Relaxed structures: amorphous SiO2/HfO2 with an oxide layer of 50% B and 50% C

Each slab has the added oxide between SiO2 below and HfO2 above. Learned potentials melted, quenched and relaxed it. DFT then relaxed only its middle, for up to 12 steps.

A slab (B4C4Hf24O110Si24), relaxed in r2SCAN:
166
Lattice="10.5 0 0 0 10.5 0 0 0 29" pbc="T T F"
O 7.792 6.409 5.09
O 9.318 0.576 5.203
O 6.5 4.325 5.243
O 5.131 6.697 5.198
O 0.735 9.336 5.227
O 4.4 3.028 5.28
O 9.634 3.344 5.374
O 7.236 1.981 5.529
O 1.735 3.892 5.465
O 2.828 7.731 5.487
O 10.344 5.91 5.581
Si 6.416 5.857 5.664
Si 5.953 2.95 5.845
O 9.013 8.357 5.843
Si 8.843 1.992 5.864
Si 9.833 9.723 5.94
Si 0.259 4.372 5.984
Si 9.035 6.769 6.045
Si 2.049 9.017 6.085
Si 3.193 3.701 6.193
O 2.794 10.474 6.192
Si 3.943 6.858 6.3
O 3.531 5.275 6.674
O 3.059 2.506 7.315
O 6.294 5.914 7.294
O 9.304 1.963 7.433
O 5.747 2.725 7.434
Si 2.815 0.906 7.545
O 4.352 7.884 7.537
O 9.842 10.011 7.54
O 0.318 4.396 7.612
O 8.743 6.346 7.618
O 1.593 8.544 7.567
O 1.346 0.961 8.236
Si 10.226 0.905 8.267
O 3.918 0.04 8.43
Si 7.461 5.685 8.396
O 7.516 4.09 8.713
Si 4.311 8.979 8.762
Si 6.333 2.997 8.885
O 1.558 6.342 8.986
Si 0.714 4.955 9.071
Si 1.654 7.96 9.065
O 5.799 9.075 9.404
O 6.96 1.748 9.694
O 5.01 3.48 9.677
O 1.576 3.752 9.744
O 3.094 8.403 9.706
O 9.807 1.039 9.792
O 7.041 6.28 9.859
O 0.404 8.605 9.852
O 9.996 5.282 10.147
O 8.29 8.78 10.592
Si 6.678 9.058 10.779
Si 9.855 8.694 11.079
Si 6.979 1.525 11.311
Si 1.696 3.466 11.341
Si 4.792 3.639 11.27
Si 6.335 6.269 11.344
Si 9.97 1.161 11.388
O 5.083 5.237 11.479
O 6.001 7.836 11.619
O 6.512 10.482 11.557
O 0.702 2.2 11.734
O 3.273 3.229 11.694
Si 10.303 5.66 11.73
O 8.501 1.704 11.893
O 5.92 2.623 11.942
O 10.152 7.294 11.906
O 10.178 10.098 11.893
O 1.224 4.886 12.032
O 7.23 5.847 12.6
O 9.365 4.991 12.853
B 8.206 5.423 13.432
O 8.062 8.694 13.682
O 4.402 9.829 13.901
O 4.117 4.911 14.108
C 4.662 5.885 14.421
C 8.695 8.76 14.643
O 5.172 6.889 14.703
O 8.111 5.508 14.781
O 1.141 6.011 14.798
C 5.135 9.617 14.757
C 1.579 5.025 15.194
O 0.71 1.266 15.436
O 2.068 4.031 15.584
O 9.355 8.832 15.6
O 5.918 9.412 15.606
O 9.757 3.178 15.923
O 6.297 4.425 15.945
B 7.466 5.083 15.917
O 1.976 9.757 15.989
B 1.01 0.146 16.186
B 0.215 2.306 16.183
O 8.106 5.333 17.145
O 0.226 0.023 17.365
O 0.786 2.466 17.52
O 4.061 2.549 17.65
O 4 5.061 17.592
O 4.179 7.807 17.623
O 4.232 10.295 17.648
O 7.622 10.379 17.647
O 0.69 5.029 17.687
O 7.614 7.887 17.681
O 7.58 2.784 17.814
Hf 5.699 3.78 17.785
O 0.619 7.961 17.776
Hf 2.538 9.024 17.825
Hf 9.4 3.878 17.873
Hf 9.301 9.103 18.02
Hf 5.917 9.166 18.026
Hf 2.401 3.913 18.057
Hf 4.122 1.174 19.149
O 5.997 5.303 19.098
Hf 4.147 6.447 19.129
Hf 7.671 6.47 19.114
O 2.275 0.026 19.193
Hf 0.582 1.163 19.188
Hf 7.603 1.26 19.157
Hf 0.642 6.472 19.159
O 9.331 5.325 19.366
O 9.39 0.024 19.478
O 5.899 0.057 19.488
O 9.483 2.581 19.54
O 2.399 5.305 19.509
O 2.322 2.558 19.616
O 5.795 2.556 19.593
O 2.444 7.802 19.583
O 5.872 7.818 19.611
O 9.345 7.832 19.626
O 0.627 1.419 21.282
O 4.124 1.42 21.282
O 7.625 1.421 21.284
O 0.627 6.67 21.274
O 4.128 6.671 21.274
O 7.629 6.671 21.276
O 0.627 3.946 21.472
O 4.124 3.946 21.469
O 7.626 3.947 21.471
O 0.627 9.198 21.471
O 4.132 9.199 21.471
O 7.63 9.2 21.468
Hf 2.375 2.829 21.764
Hf 5.874 2.832 21.761
Hf 9.375 2.831 21.763
Hf 2.379 8.083 21.754
Hf 5.88 8.083 21.755
Hf 9.377 8.082 21.757
Hf 0.627 0.166 22.866
Hf 4.13 0.166 22.865
Hf 7.629 0.167 22.865
Hf 0.628 5.418 22.859
Hf 4.126 5.419 22.857
Hf 7.627 5.419 22.859
O 2.375 1.459 23.24
O 5.872 1.463 23.238
O 9.379 1.461 23.238
O 2.376 6.711 23.227
O 5.877 6.714 23.229
O 9.38 6.712 23.231
O 2.377 4.269 23.289
O 5.875 4.273 23.283
O 9.376 4.271 23.286
O 2.38 9.517 23.285
O 5.882 9.52 23.287
O 9.375 9.518 23.29

A slab (B4C4Hf24O110Si24), relaxed in r2SCAN:
166
Lattice="10.5 0 0 0 10.5 0 0 0 29" pbc="T T F"
O 3.676 7.601 5.029
O 5.307 5.463 5.244
O 3.082 10.198 5.163
O 2.122 2.226 5.325
O 2.661 4.949 5.319
O 0.123 4.007 5.521
O 5.762 9.239 5.536
Si 3.829 6.07 5.626
Si 4.127 9.036 5.708
O 0.396 0.261 5.754
O 7.866 4.524 5.778
O 7.292 7.121 5.769
O 8.358 9.813 5.833
Si 1.979 0.696 5.901
O 8.884 2.026 5.879
Si 1.704 3.715 5.882
Si 6.698 5.622 6.125
Si 9.169 3.607 6.203
Si 7.172 8.71 6.202
Si 9.377 0.523 6.331
O 3.804 6.419 7.209
O 4.008 9.13 7.325
O 2.336 0.606 7.496
O 1.901 3.538 7.485
O 6.119 5.39 7.677
O 9.402 3.874 7.788
O 7.287 8.563 7.836
O 9.405 0.626 7.958
O 8.967 6.445 8.072
Si 3.455 10.267 8.32
Si 4.685 5.792 8.4
Si 9.754 5.168 8.693
O 0.86 5.498 8.745
Si 8.414 7.812 8.746
O 9.717 8.801 8.685
O 4.608 0.813 8.843
Si 2.048 4.371 8.851
O 3.656 4.648 8.898
Si 9.509 10.275 9.285
O 5.053 6.801 9.6
O 2.716 9.474 9.568
O 6.687 2.109 9.989
O 9.223 4.714 10.134
O 8.102 10.325 10.099
Si 5.145 1.534 10.208
O 1.657 3.641 10.223
O 0.125 0.224 10.341
O 8.475 7.512 10.374
O 0.754 7.846 10.763
Si 7.24 0.882 10.942
Si 2.2 8.653 10.892
O 4.256 2.65 10.95
O 5.704 0.356 11.247
Si 4.594 6.667 11.16
O 3.81 5.28 11.295
Si 9.767 7.549 11.42
O 3.473 7.803 11.436
Si 9.3 4.716 11.737
Si 0.809 0.392 11.803
O 1.715 1.672 11.76
Si 1.416 3.233 11.764
Si 4.055 3.873 12.025
O 5.9 6.505 12.103
O 1.816 9.675 12.092
O 8.082 1.327 12.244
O 10.409 3.618 12.231
O 9.898 6.144 12.187
O 7.806 4.526 12.291
O 9.326 8.603 12.574
O 2.608 3.725 12.759
O 10.238 0.638 12.98
O 5.338 4.05 12.984
Si 6.496 5.229 12.979
B 8.896 0.6 13.054
B 8.804 8.842 13.82
O 3.957 0.422 14.014
O 5.492 9.181 13.986
C 4.725 10.052 13.997
O 8.366 10.214 13.99
O 6.872 5.725 14.425
O 8.719 8.163 14.953
O 9.685 5.108 15.232
O 2.676 7.934 15.161
O 3.367 4.879 15.527
B 10.347 4.078 15.552
C 1.643 7.951 15.67
C 3.501 3.757 15.764
O 0.485 3.061 15.884
O 3.646 2.624 16.01
Hf 7.867 5.682 16.141
O 0.583 7.969 16.163
Hf 8.661 9.948 16.243
O 10.245 0.47 16.441
O 7.458 0.906 16.588
O 7.256 4.02 16.741
O 6.71 7.299 16.788
Hf 0.377 1.842 17.755
Hf 6.973 2.301 17.909
O 1.553 6.055 17.923
C 6.112 7.516 17.895
O 2.19 0.71 17.958
O 9.002 5.966 17.955
O 9.012 8.941 17.983
O 5.257 0.988 18.146
O 5.561 8.639 18.087
O 9.096 2.9 18.244
O 1.876 3.275 18.213
O 5.169 3.551 18.213
B 2.5 6.902 18.514
Hf 10.432 7.39 18.535
O 2.029 8.202 18.468
Hf 3.625 2.123 18.567
O 6.088 6.563 18.781
O 3.425 6.208 19.259
O 0.059 0.687 19.392
O 7.408 0.993 19.49
Hf 9.029 4.534 19.505
Hf 1.751 4.708 19.626
Hf 5.237 4.923 19.627
Hf 2.023 10.02 19.627
Hf 5.411 10.057 19.645
Hf 8.814 10.122 19.72
O 0.052 6.002 19.94
O 7.101 3.993 19.967
O 3.575 0.904 20.094
O 3.579 3.702 20.144
O 0.093 8.742 20.104
O 0.17 3.522 20.175
O 3.74 8.944 20.161
O 7.128 8.97 20.188
O 1.887 4.796 21.779
O 5.389 4.799 21.781
O 8.879 4.797 21.783
O 1.885 10.044 21.775
O 5.385 10.047 21.769
O 8.876 10.046 21.771
O 1.89 2.267 21.968
O 5.386 2.27 21.973
O 8.885 2.271 21.971
O 1.888 7.517 21.971
O 5.391 7.517 21.974
O 8.887 7.517 21.971
Hf 0.138 3.384 22.26
Hf 3.638 3.383 22.262
Hf 7.136 3.387 22.265
Hf 0.137 8.632 22.256
Hf 3.64 8.631 22.255
Hf 7.138 8.633 22.255
Hf 1.887 0.794 23.358
Hf 5.386 0.793 23.358
Hf 8.884 0.796 23.357
Hf 1.889 6.047 23.363
Hf 5.39 6.046 23.367
Hf 8.887 6.047 23.367
O 0.139 4.75 23.735
O 3.638 4.749 23.737
O 7.135 4.75 23.745
O 0.13 9.999 23.727
O 3.64 9.997 23.728
O 7.133 10 23.729
O 0.138 1.94 23.78
O 3.635 1.939 23.787
O 7.136 1.942 23.787
O 0.138 7.193 23.785
O 3.639 7.191 23.785
O 7.14 7.195 23.789

A slab (B4C4Hf24O110Si24), relaxed in r2SCAN:
166
Lattice="10.5 0 0 0 10.5 0 0 0 30" pbc="T T F"
O 2.317 4.683 5.408
O 4.77 3.497 5.601
O 10.159 4.002 5.57
O 4.715 6.122 5.679
O 7.372 3.883 5.96
Si 3.841 4.795 6
O 1.594 2.268 6.182
Si 1.159 3.825 6.197
O 6.919 7.622 6.212
O 6.469 1.469 6.434
Si 6.066 3.047 6.484
Si 8.874 3.632 6.522
O 2.811 0.039 6.554
O 8.157 9.908 6.555
Si 5.41 7.195 6.689
O 8.982 2.022 6.815
O 4.389 8.449 6.756
O 9.612 7.793 6.969
Si 7.846 0.887 7.111
Si 8.081 8.376 7.096
Si 2.26 1.358 7.33
Si 3.17 9.232 7.447
O 3.602 4.779 7.599
O 1.856 8.238 7.614
O 1.033 4.197 7.783
O 8.996 4.578 7.845
O 3.384 2.216 8.143
O 5.712 3.369 8.056
Si 0.318 7.854 8.089
O 5.585 6.609 8.203
O 1.217 0.791 8.433
Si 4.162 3.597 8.542
O 7.768 0.681 8.697
Si 10.361 4.846 8.697
O 7.567 8.204 8.655
O 3.718 9.927 8.824
O 0.245 6.421 8.863
O 10.392 9.069 9.066
Si 6.575 7.055 9.39
Si 0.617 10.394 9.628
O 7.059 5.568 9.897
O 2.9 6.899 9.857
O 7.635 2.929 10.025
Si 4.367 0.201 10.104
Si 7.398 1.306 10.144
O 3.842 4.021 10.073
O 5.92 0.639 10.22
O 10.305 4.153 10.156
O 10.198 1.027 10.273
O 3.728 1.603 10.639
O 5.75 7.681 10.669
Si 7.1 4.229 10.832
O 1.477 9.753 10.86
C 3.139 6.719 10.973
O 4.056 9.634 11.238
Si 4.274 2.998 11.282
O 5.773 3.562 11.538
B 10.41 4.06 11.531
O 8.142 0.972 11.58
Si 9.75 1.277 11.797
O 8.053 4.809 12.032
O 3.373 6.539 12.1
O 7.821 7.755 12.079
O 10.149 2.833 12.151
O 0.379 5.17 12.219
Si 6.16 7.778 12.264
Si 1.078 9.427 12.415
O 0.517 7.898 12.636
O 10.487 0.139 12.745
O 3.577 2.96 12.773
Si 7.881 6.246 12.803
Si 4.026 9.816 12.82
O 6.268 6.369 13.155
O 5.299 8.835 13.168
O 4.36 0.883 13.254
Si 0.211 6.404 13.276
O 2.49 9.528 13.251
C 3.455 1.866 13.563
O 9.149 6.341 13.785
O 2.675 1.806 14.454
O 1.074 6.092 14.593
O 1.912 8.101 15.555
B 1.488 6.809 15.685
O 8.02 4.179 15.779
C 8.62 5.048 16.265
O 4.734 7.719 16.266
O 9.224 5.908 16.758
B 5.965 7.693 16.849
O 1.526 6.225 16.931
Hf 3.174 8.633 16.947
O 4.075 10.439 16.901
O 6.628 8.898 17.06
O 6.424 6.532 17.396
O 5.593 1.767 17.563
B 4.906 0.616 17.7
O 1.463 9.808 17.742
C 1.432 0.426 18.224
O 0.469 1.28 18.151
O 3.056 7.579 18.736
O 2.478 0.936 18.925
O 7.991 4.249 18.924
Hf 1.678 5.952 18.863
Hf 7.012 9.417 18.886
O 7.901 0.83 18.958
O 2.803 4.199 18.954
O 5.548 4.35 18.97
O 8.249 7.806 19.017
O 5.102 0.028 19.062
Hf 6.653 2.63 19.071
O 0.246 4.377 19.086
Hf 6.752 6.076 19.276
Hf 1.384 2.769 19.375
O 5.758 8.047 19.665
O 0.312 6.731 20.038
O 10.412 9.732 20.291
Hf 9.2 0.749 20.52
Hf 3.869 0.79 20.503
O 5.213 2.367 20.498
Hf 9.227 4.229 20.46
Hf 4.199 4.269 20.461
Hf 4.024 7.631 20.526
Hf 9.462 7.994 20.546
O 10.441 2.416 20.678
O 5.294 5.958 20.795
O 7.924 2.608 20.937
O 2.772 5.965 20.888
O 2.7 2.509 20.963
O 8.173 5.986 20.954
O 3.148 9.481 20.992
O 7.893 9.612 20.996
O 3.931 0.771 22.623
O 9.182 0.764 22.631
O 3.929 4.273 22.628
O 9.18 4.27 22.631
O 3.925 7.78 22.626
O 9.177 7.769 22.63
O 1.405 0.772 22.818
O 6.656 0.771 22.824
O 1.404 4.273 22.819
O 6.656 4.271 22.825
O 1.4 7.774 22.819
O 6.652 7.771 22.822
Hf 2.522 2.522 23.109
Hf 7.771 2.521 23.117
Hf 2.518 6.025 23.11
Hf 7.768 6.023 23.116
Hf 2.521 9.523 23.108
Hf 7.77 9.521 23.115
Hf 5.184 0.77 24.209
Hf 10.439 0.768 24.211
Hf 5.184 4.271 24.212
Hf 10.436 4.27 24.212
Hf 5.181 7.773 24.21
Hf 10.434 7.771 24.212
O 1.085 2.52 24.632
O 3.893 2.524 24.58
O 6.333 2.521 24.638
O 9.145 2.523 24.587
O 1.083 6.022 24.635
O 3.889 6.027 24.581
O 6.33 6.022 24.638
O 9.143 6.023 24.585
O 1.085 9.522 24.634
O 3.892 9.527 24.581
O 6.332 9.519 24.637
O 9.143 9.52 24.588

A slab (B4C4Hf24O110Si24), relaxed in r2SCAN:
166
Lattice="10.5 0 0 0 10.5 0 0 0 30" pbc="T T F"
O 1.498 8.148 5.478
O 4.139 8.991 5.608
O 9.318 9.075 5.58
O 6.758 9.815 5.847
O 3.448 6.298 5.898
Si 2.994 7.885 6.081
Si 0.307 8.926 6.269
O 0.81 10.486 6.372
Si 5.265 9.789 6.534
Si 8.231 9.89 6.506
O 5.073 0.924 6.708
O 8.931 0.849 6.898
O 4.364 3.748 6.939
O 0.397 2.699 7.15
Si 3.603 5.219 7.159
Si 0.012 1.104 7.261
Si 4.455 2.186 7.545
O 2.082 4.79 7.589
O 2.952 1.601 7.744
O 2.825 8.132 7.689
O 10.45 8.149 7.688
O 5.263 8.869 7.911
O 8.076 9.159 7.939
Si 1.056 3.74 8.259
O 4.382 6.175 8.267
O 8.307 6.559 8.358
Si 4.171 7.804 8.547
Si 9.045 8.014 8.517
O 0.596 0.721 8.759
O 5.297 2.321 8.944
Si 2.056 1.378 9.077
O 6.665 4.502 9.059
O 10.365 4.466 9.066
O 1.791 2.929 9.485
Si 7.549 5.775 9.555
Si 5.8 3.466 10.003
O 4.03 8.167 10.065
O 9.34 8.242 10.098
O 2.816 0.524 10.183
O 6.525 6.745 10.339
Si 10.096 4.592 10.639
O 8.678 5.365 10.671
O 4.499 3.923 10.964
O 6.871 3.113 11.196
O 0.842 5.403 11.276
O 9.936 3.208 11.475
Si 3.782 8.161 11.642
Si 9.188 8.353 11.709
Si 2.956 0.485 11.794
O 2.302 7.556 11.817
Si 6.513 6.949 11.972
O 7.682 8.049 12.19
O 3.771 9.669 12.188
O 9.659 9.813 12.197
O 3.833 1.733 12.264
Si 1.114 6.612 12.314
O 4.987 7.354 12.33
O 1.487 0.545 12.438
Si 4.148 3.284 12.463
O 10.212 7.363 12.481
Si 6.876 3.897 12.65
O 6.812 5.501 12.62
Si 9.683 2.969 13.061
Si 0.13 0.118 13.191
O 5.496 3.417 13.372
O 2.941 3.885 13.368
O 9.785 1.445 13.537
O 8.193 3.456 13.466
O 1.607 6.031 13.736
O 0.303 3.772 13.884
Si 1.696 4.496 14.198
O 6.466 7.707 14.52
O 3.499 8.24 14.61
O 0.549 9.917 14.577
C 3.779 7.197 15.024
O 7.176 0.947 15.418
O 4.036 1.765 15.354
O 4.038 6.138 15.439
C 6.553 7.482 15.701
B 0.582 9.161 15.701
C 4.735 2.539 15.834
C 8.111 1.367 15.94
O 1.781 4.404 15.864
O 0.367 6.28 16.05
O 7.408 6.462 16.075
O 9.909 8.456 16.057
O 5.447 3.328 16.337
O 9.07 1.787 16.463
O 1.658 8.993 16.506
B 0.976 5.22 16.64
O 5.919 8.142 16.611
B 10.306 7.314 16.721
O 8.641 4.702 17.015
B 7.549 5.499 17.037
O 0.837 4.966 17.995
O 6.669 5.301 18.109
O 10.215 7.312 18.08
O 3.837 2.367 18.346
O 3.834 7.667 18.308
O 3.924 10.16 18.305
O 0.475 2.422 18.359
O 7.288 2.602 18.423
Hf 9.165 3.375 18.45
Hf 2.254 8.995 18.429
O 7.414 10.214 18.377
O 3.792 4.862 18.506
Hf 5.609 8.755 18.547
O 0.29 9.988 18.54
O 7.427 7.718 18.571
Hf 5.494 3.596 18.743
Hf 2.205 3.492 18.802
Hf 9.013 8.921 18.85
Hf 0.256 6.206 19.838
Hf 3.735 6.324 19.839
O 1.881 7.389 19.778
Hf 3.887 0.923 19.896
Hf 0.387 0.961 19.912
Hf 7.309 1.032 19.898
Hf 7.272 6.278 19.926
O 9.086 4.799 19.958
O 9.123 2.045 20.052
O 5.52 7.354 20.106
O 2.136 2.097 20.242
O 5.559 2.126 20.18
O 1.96 4.843 20.349
O 9.156 7.379 20.315
O 2.169 10.079 20.284
O 5.605 10.075 20.311
O 5.666 4.812 20.37
O 9.041 10.109 20.437
O 0.335 0.717 22.012
O 3.82 0.71 22.006
O 7.34 0.712 22.011
O 0.337 5.967 22.007
O 3.837 5.963 22.01
O 7.318 5.965 22.012
O 0.331 3.444 22.209
O 3.829 3.433 22.193
O 7.325 3.439 22.199
O 0.335 8.69 22.199
O 3.833 8.686 22.201
O 7.337 8.69 22.209
Hf 2.083 4.557 22.49
Hf 5.575 4.559 22.494
Hf 9.078 4.554 22.492
Hf 2.084 9.807 22.492
Hf 5.583 9.801 22.491
Hf 9.087 9.808 22.498
Hf 0.331 1.971 23.596
Hf 3.827 1.97 23.588
Hf 7.328 1.973 23.59
Hf 0.335 7.223 23.59
Hf 3.833 7.219 23.594
Hf 7.332 7.219 23.596
O 2.079 0.679 23.968
O 5.578 0.679 23.954
O 9.085 0.68 23.969
O 2.085 3.121 24.018
O 5.575 3.119 24.018
O 9.074 3.12 24.017
O 2.085 5.929 23.962
O 5.578 5.927 23.972
O 9.08 5.929 23.958
O 2.083 8.371 24.02
O 5.582 8.369 24.021
O 9.088 8.369 24.021

A slab (B4C4Hf24O110Si24), relaxed in r2SCAN:
166
Lattice="10.5 0 0 0 10.5 0 0 0 30" pbc="T T F"
O 9.98 6.447 5.379
O 8.835 9.25 5.399
O 1.002 4.284 5.725
O 8.344 1.584 5.806
Si 9.176 7.733 6.017
O 3.7 4.014 6.142
O 8.813 4.104 6.12
O 4.013 0.08 6.18
O 2.123 1.965 6.246
Si 10.143 5.045 6.219
O 7.734 7.048 6.209
O 5.351 8.254 6.173
Si 8.335 0.041 6.328
O 6.27 3.27 6.391
Si 7.845 2.907 6.641
Si 2.203 3.553 6.551
O 1.362 9.98 6.604
O 6.756 10.362 6.668
Si 2.582 0.539 6.833
O 5.545 5.747 6.761
Si 5.262 9.753 6.797
Si 6.294 7.138 6.89
Si 5.084 4.227 6.959
O 10.095 8.07 7.314
O 9.394 0.018 7.583
Si 0.196 9.522 7.669
O 10.331 5.324 7.821
O 1.98 3.914 8.139
O 7.871 2.614 8.256
O 2.798 0.661 8.432
O 6.611 7.559 8.438
O 4.989 9.603 8.384
O 4.756 4.007 8.528
Si 0.583 4.335 8.868
O 10.26 2.956 9.041
O 0.914 9.46 9.118
Si 5.817 8.594 9.367
Si 8.745 2.829 9.578
Si 2.098 10.447 9.694
Si 4.533 3.899 10.128
O 6.983 9.36 10.191
O 0.845 5.062 10.26
O 8.384 4.175 10.436
O 4.858 7.724 10.352
O 3.136 9.501 10.429
O 8.467 1.603 10.596
O 4.16 2.412 10.67
O 3.376 4.863 10.67
O 1.882 1.079 10.862
O 5.852 4.435 10.889
O 2.298 7.144 11.079
Si 2.042 5.56 11.222
Si 3.529 8.158 11.173
Si 7.272 4.351 11.61
Si 3.162 1.673 11.72
Si 7.359 9.403 11.744
Si 7.928 1.57 12.128
O 8.942 9.423 12.169
O 6.856 0.361 12.296
O 6.674 8.112 12.402
O 4.051 0.573 12.524
O 7.334 3.005 12.553
O 7.557 5.629 12.561
O 1.656 5.231 12.737
O 3.829 8.469 12.743
O 2.578 2.598 12.898
O 9.191 1.135 13.092
O 10.066 6.98 13.082
B 9.458 10.292 13.099
Si 6.826 6.826 13.393
Si 4.056 9.857 13.561
C 10.137 6.029 13.726
O 5.402 6.321 13.965
O 10.22 9.807 14.123
Hf 1.827 3.815 14.178
O 10.186 5.074 14.43
O 5.376 9.725 14.507
O 7.68 7.455 14.634
O 2.81 10.057 14.618
O 3.236 4.689 15.1
B 10.117 9.541 15.428
O 0.99 2.643 15.648
Hf 4.255 6.328 15.579
Hf 6.707 8.862 15.643
O 2.781 7.625 15.72
Si 2.371 9.16 15.877
O 0.754 9.273 16.138
O 8.897 9.583 16.087
O 5.543 7.66 16.539
B 0.117 2.402 16.618
O 7.125 5.078 16.913
O 0.053 6.387 16.9
O 9.676 3.351 17.033
O 6.66 10.395 17.121
O 2.96 9.904 17.256
O 0.082 1.192 17.374
O 4.176 5.399 17.49
Hf 4.855 0.355 17.923
C 0.073 6.977 17.857
B 8.846 3.009 18.046
C 6.873 5.462 17.986
Hf 8.537 10.194 18.034
O 8.235 1.778 18.218
O 3.208 1.543 18.524
Hf 1.523 0.309 18.616
O 5.541 2.19 18.591
C 3.837 5.786 18.65
O 7.85 8.445 18.594
O 3.472 6.981 18.911
O 6.643 5.813 19.07
O 10.369 9.578 19.077
O 8.645 3.795 19.155
O 4.962 9.684 19.416
O 1.031 2.286 19.636
O 3.835 4.888 19.619
Hf 3.936 2.883 19.761
O 7.471 0.109 19.999
O 10.409 5.7 20.005
Hf 7.153 2.089 20.055
Hf 10.381 7.752 20.184
O 2.359 10.024 20.158
Hf 6.909 8.681 20.38
Hf 10.203 3.846 20.515
Hf 3.478 8.431 20.452
O 1.824 2.79 20.687
O 1.715 7.536 20.948
O 5.293 2.255 20.994
O 8.852 2.315 21.026
O 5.279 7.653 20.976
O 8.575 7.671 20.988
O 3.43 3.556 22.582
O 6.935 3.561 22.584
O 10.432 3.558 22.578
O 3.445 8.81 22.589
O 6.941 8.812 22.594
O 10.436 8.807 22.591
O 3.436 1.034 22.779
O 6.937 1.037 22.785
O 10.437 1.033 22.773
O 3.436 6.287 22.776
O 6.936 6.288 22.784
O 10.436 6.286 22.777
Hf 1.685 2.152 23.063
Hf 5.185 2.152 23.07
Hf 8.688 2.152 23.066
Hf 1.687 7.403 23.071
Hf 5.188 7.404 23.076
Hf 8.688 7.406 23.076
Hf 3.433 4.817 24.163
Hf 6.935 4.817 24.168
Hf 10.434 4.816 24.161
Hf 3.438 10.068 24.171
Hf 6.938 10.07 24.175
Hf 10.438 10.07 24.169
O 1.683 3.527 24.532
O 5.184 3.527 24.537
O 8.685 3.528 24.535
O 1.69 8.778 24.54
O 5.188 8.78 24.545
O 8.688 8.779 24.548
O 1.685 0.72 24.594
O 5.185 0.72 24.599
O 8.691 0.721 24.596
O 1.685 5.966 24.592
O 5.182 5.966 24.599
O 8.687 5.967 24.596

A slab (B4C4Hf24O110Si24), relaxed in r2SCAN:
166
Lattice="10.5 0 0 0 10.5 0 0 0 29" pbc="T T F"
O 6.786 10.088 5.016
O 1.712 0.873 5.144
O 9.535 0.22 5.221
O 4.285 0.281 5.209
O 4.627 8.132 5.275
O 4.343 5.45 5.522
O 7.779 2.079 5.575
O 3.583 2.873 5.567
O 2.183 6.984 5.59
Si 5.308 9.598 5.626
Si 8.001 0.454 5.753
Si 3.167 1.306 5.776
O 9.868 6.897 5.9
Si 0.483 0.132 5.955
Si 3.774 6.914 5.986
O 8.024 4.979 6.166
O 0.832 9.074 6.229
Si 4.42 4.039 6.35
Si 0.841 7.464 6.378
Si 7.532 3.424 6.499
O 5.934 3.531 6.557
Si 8.569 6.41 6.789
O 7.524 7.674 7.031
O 5.565 9.463 7.223
O 7.997 10.326 7.283
O 0.487 0.898 7.402
O 3.092 1.121 7.381
O 3.866 6.94 7.631
O 8.294 2.97 7.85
Si 7.041 9.083 7.785
O 3.903 4.361 7.864
O 1.005 6.893 7.902
Si 1.804 0.98 8.347
O 9.058 6.115 8.3
Si 3.947 5.738 8.738
Si 0.014 6.205 9.069
O 1.637 2.302 9.248
O 5.481 5.856 9.307
O 2.328 10.291 9.347
Si 7.666 2.596 9.361
O 6.975 9.081 9.383
O 6.773 1.241 9.52
O 0.061 4.686 9.768
O 2.948 6.097 9.924
O 9.093 2.374 10.094
O 6.742 3.758 10.089
Si 6.489 10.335 10.318
O 0.293 7.121 10.396
Si 6.081 5.172 10.632
O 4.868 10.147 10.579
Si 3.253 10.396 10.705
Si 2.111 2.554 10.777
Si 9.999 3.51 10.783
O 3.071 3.8 10.888
O 3.058 1.383 11.306
Si 3.2 5.316 11.34
O 7.301 5.972 11.358
O 0.734 2.825 11.576
O 7.457 10.246 11.613
O 4.811 5.32 11.71
O 2.443 9.522 11.784
O 8.993 4.037 11.939
O 10.197 10.192 11.931
Si 0.627 6.805 11.977
O 1.938 5.833 12.21
Si 8.418 5.456 12.392
O 9.72 6.326 12.598
Si 1.066 9.602 12.649
Si 8.719 10.422 12.627
O 0.873 8.048 12.93
O 8.59 1.45 13.164
O 3.088 3.399 13.942
O 7.708 5.393 13.882
O 8.546 9.444 13.893
O 1.224 10.316 14.075
B 8.884 2.284 14.167
O 7.898 3.261 14.389
C 3.97 2.946 14.552
C 7.917 4.51 14.822
O 9.976 2.131 14.951
O 4.849 2.496 15.161
B 8.836 9.426 15.251
B 0.921 9.739 15.303
O 0.486 4.201 15.448
O 4.904 8.026 15.631
B 0.402 2.797 15.697
O 10.138 9.454 15.706
O 8.037 4.823 15.983
O 7.856 9.36 16.169
O 1.917 9.458 16.164
O 1.817 5.805 16.291
C 0.936 4.941 16.435
O 6.008 6.296 16.529
C 5.523 7.505 16.508
O 1.229 2.229 16.568
O 0.454 4.751 17.622
O 5.8 8.167 17.701
O 3.52 0.521 18.042
O 5.968 3.805 18
Hf 7.239 5.57 18.013
Hf 2.36 9.226 18.028
O 6.201 0.579 18.087
O 8.69 0.716 18.127
O 3.418 7.441 18.142
Hf 7.484 9.424 18.116
O 8.495 3.928 18.23
O 8.352 7.368 18.169
Hf 2.193 2.039 18.348
O 3.034 3.998 18.282
Hf 2.099 5.941 18.543
O 0.911 7.801 18.547
Hf 7.236 2.275 18.555
O 1.111 0.132 18.8
O 0.588 2.483 19.498
O 5.867 5.854 19.479
Hf 4.832 0.455 19.636
Hf 9.933 0.685 19.646
Hf 4.651 4.009 19.572
Hf 9.767 7.366 19.612
Hf 4.834 7.629 19.62
Hf 9.887 4.092 19.652
O 0.617 5.699 19.922
O 6.078 9.248 19.867
O 8.962 9.29 19.926
O 5.883 2.272 20.012
O 3.444 9.27 20.043
O 3.386 2.196 20.08
O 8.563 5.713 20.101
O 3.416 5.782 20.126
O 8.615 2.297 20.161
O 4.552 0.516 21.757
O 9.801 0.513 21.755
O 4.552 4.019 21.758
O 9.803 4.015 21.754
O 4.552 7.517 21.756
O 9.801 7.513 21.755
O 7.273 7.514 21.95
O 2.024 0.517 21.952
O 7.272 0.514 21.95
O 2.023 4.015 21.953
O 7.274 4.014 21.952
O 2.024 7.516 21.951
Hf 3.136 2.266 22.241
Hf 8.386 2.264 22.237
Hf 3.136 5.768 22.241
Hf 8.387 5.764 22.237
Hf 3.138 9.266 22.24
Hf 8.386 9.265 22.237
Hf 0.55 0.513 23.341
Hf 5.8 0.514 23.341
Hf 0.549 4.014 23.34
Hf 5.801 4.014 23.342
Hf 0.549 7.514 23.34
Hf 5.8 7.514 23.341
O 4.503 2.268 23.715
O 9.752 2.267 23.712
O 4.503 5.771 23.716
O 9.752 5.766 23.713
O 4.503 9.267 23.716
O 9.752 9.265 23.712
O 1.694 2.264 23.765
O 6.945 2.264 23.763
O 1.693 5.765 23.763
O 6.945 5.763 23.762
O 1.694 9.265 23.764
O 6.946 9.264 23.76
